Relaxed structures: amorphous Hf92Y8 oxide

A learned potential made each cell by melting and quenching, and DFT then relaxed it at 0 K.

A cell of the glass, with its volume free (Hf31O65Y2), relaxed in r2SCAN+rVV10:
98
Lattice="10.6437 0 0 0 10.6437 0 0 0 10.6437" pbc="T T T"
O 1.838 3.081 0.038
O 10.367 4.553 0.233
O 9.127 9.319 0.159
Hf 9.947 2.586 0.512
O 1.707 6.221 0.508
O 7.368 6.104 0.639
O 8.08 3.3 0.71
O 0.012 0.639 0.772
O 6.671 8.574 0.836
O 5.928 0.953 0.918
O 5.701 3.898 0.997
O 1.392 8.825 1.004
Hf 7.556 10.394 1.129
O 2.856 0.981 1.346
O 4.662 6.565 1.254
Hf 2.891 7.508 1.493
O 4.247 9.058 1.538
Hf 10.508 6.025 1.554
Hf 7.326 4.544 2.157
Hf 0.064 9.765 2.201
O 10.637 2.709 2.338
Hf 4.441 0.388 2.379
Y 2.356 3.025 2.354
Hf 5.876 7.738 2.606
O 10.087 7.803 2.576
O 8.818 10.45 2.677
O 1.142 5.063 2.852
O 9.053 5.448 2.916
O 6.252 10.014 2.918
O 4.473 2.286 3.024
O 2.195 7.379 3.346
O 6.102 5.771 3.365
O 7.479 3.122 3.519
O 7.533 7.999 3.749
O 0.866 9.831 4.024
O 1.794 2.13 4.209
O 4.654 7.88 4.178
Y 10.091 2.603 4.333
O 3.529 4.721 4.281
Hf 9.197 7.033 4.306
O 3.619 10.504 4.28
Hf 7.677 10.021 4.42
Hf 5.701 2.78 4.489
Hf 1.735 5.553 4.679
Hf 2.712 8.743 4.767
O 9.113 0.71 5.113
O 6.575 1.156 5.068
Hf 4.902 5.956 5.114
O 9.203 8.789 5.39
O 0.426 7.018 5.458
O 0.502 4.195 5.562
Hf 2.622 1.157 5.725
O 6.235 4.272 5.722
O 3.054 6.965 5.896
O 4.224 2.43 5.97
O 8.866 5.86 5.962
Hf 10.53 10.111 6.159
O 0.578 1.477 6.302
O 1.945 9.826 6.313
O 6.376 6.658 6.364
O 7.028 9.849 6.371
Hf 7.644 1.239 6.84
O 8.637 3.123 6.773
O 4.29 5.171 7.04
Hf 7.434 4.967 7.128
Hf 10.186 6.749 7.339
Hf 0.055 3.162 7.365
Hf 6.511 8.318 7.453
O 9.211 0.265 7.62
O 4.555 8.604 7.64
O 2.797 1.537 7.837
Hf 3.913 3.286 7.843
O 1.936 3.873 7.909
Hf 3.588 6.816 7.987
O 10.432 8.707 8.042
O 8.189 6.933 8.198
O 6.491 1.772 8.275
O 10.264 4.96 8.275
O 1.514 6.718 8.3
O 6.541 4.359 8.934
O 10.455 2.139 9.142
O 5.597 7.018 9.172
O 6.959 9.218 9.202
O 1.287 10.3 9.38
Hf 9.919 0.092 9.48
O 3.533 5.209 9.462
O 4.391 2.617 9.679
Hf 1.407 4.798 9.663
Hf 1.126 8.272 9.677
O 4.183 10.598 9.745
Hf 2.687 1.202 9.895
O 3.163 7.962 9.864
Hf 8.103 7.591 10.148
Hf 4.987 8.93 10.066
Hf 6.465 2.427 10.202
Hf 5.356 5.366 10.345
O 10.101 7.101 10.325
O 8.265 1.098 10.361

A cell of the glass, with its volume free (Hf31O65Y2), relaxed in r2SCAN+rVV10:
98
Lattice="10.4376 0 0 0 10.4376 0 0 0 10.4376" pbc="T T T"
O 6.928 4.84 0.247
Hf 8.33 6.343 0.248
O 1.238 2.358 0.295
Hf 10.198 3.694 0.346
O 8.438 2.555 0.42
O 6.614 7.569 0.406
Hf 2.704 8.932 0.375
O 1.52 5.115 0.515
O 5.009 0.986 0.743
Hf 9.422 9.567 0.699
O 3.206 6.987 1.032
Hf 6.185 9.714 1.124
Hf 6.416 2.593 1.312
O 0.928 9.114 1.319
Y 3.045 1.908 1.389
Hf 5.443 6.088 1.51
O 9.544 5.305 1.594
O 4.944 4.068 1.754
O 8.026 8.822 2.027
O 7.068 0.82 2.232
O 9.825 0.295 2.333
O 3.208 9.664 2.286
Hf 1.959 5.725 2.368
O 5.508 8.051 2.514
O 7.236 6.077 2.574
O 2.37 3.801 2.819
O 9.975 3.064 2.871
O 7.471 3.268 2.949
O 4.583 2.039 3.093
O 1.995 1.289 3.22
O 3.985 5.985 3.17
Hf 1.074 9.897 3.231
Hf 8.615 1.544 3.39
Hf 8.737 4.793 3.437
O 1.734 7.493 3.441
Hf 7.327 7.903 3.661
Hf 3.799 8.198 3.656
Hf 4.209 3.915 3.853
O 0.522 5.172 3.962
Hf 1.028 2.893 4.303
O 5.18 9.701 4.383
Hf 3.787 0.847 4.515
O 8.821 6.697 4.458
O 10.372 8.9 4.579
O 10.39 1.122 4.704
O 5.866 4.421 4.873
O 2.529 9.648 4.859
Hf 0.359 6.964 4.981
O 7.617 1.244 5.116
O 2.942 2.616 5.177
O 6.322 7.041 5.198
O 7.901 9.099 5.316
O 8.622 3.826 5.384
O 3.24 4.987 5.514
O 3.783 7.6 5.524
O 5.23 1.604 5.642
Hf 6.739 2.928 6.046
Hf 4.886 5.995 6.117
Hf 6.281 10.251 6.059
Hf 9.937 10.165 6.24
O 0.812 3.427 6.288
Hf 7.849 7.339 6.699
O 1.275 7.394 6.652
O 9.569 6.015 6.782
Hf 2.813 8.689 6.953
O 5.004 3.749 7.106
Hf 2.759 3.763 7.122
O 4.286 10.037 7.077
O 9.287 1.212 7.325
Hf 9.596 4.061 7.285
O 9.463 8.488 7.335
O 1.226 10.144 7.327
O 6.491 8.712 7.41
O 6.303 5.941 7.567
O 6.631 1.054 7.675
O 2.735 1.947 7.93
O 7.668 3.498 7.857
O 3.984 7.075 7.902
O 1.531 5.266 8.129
Hf 0.052 7.026 8.439
Y 4.598 0.938 8.811
Hf 1.07 1.235 8.848
O 7.908 7.069 8.78
O 10.167 2.862 8.864
Hf 5.784 4.343 8.924
Hf 8.161 1.528 9.019
Hf 5.828 7.64 8.954
O 3.669 4.105 9.088
O 1.882 7.865 9.2
O 9.596 5.237 9.362
Hf 2.849 5.9 9.561
O 9.889 0.347 9.674
O 6.103 2.516 9.671
O 4.912 5.995 9.941
O 2.578 0.313 9.961
O 4.725 9.105 10
O 7.489 10.233 10.146
O 9.797 7.761 10.293
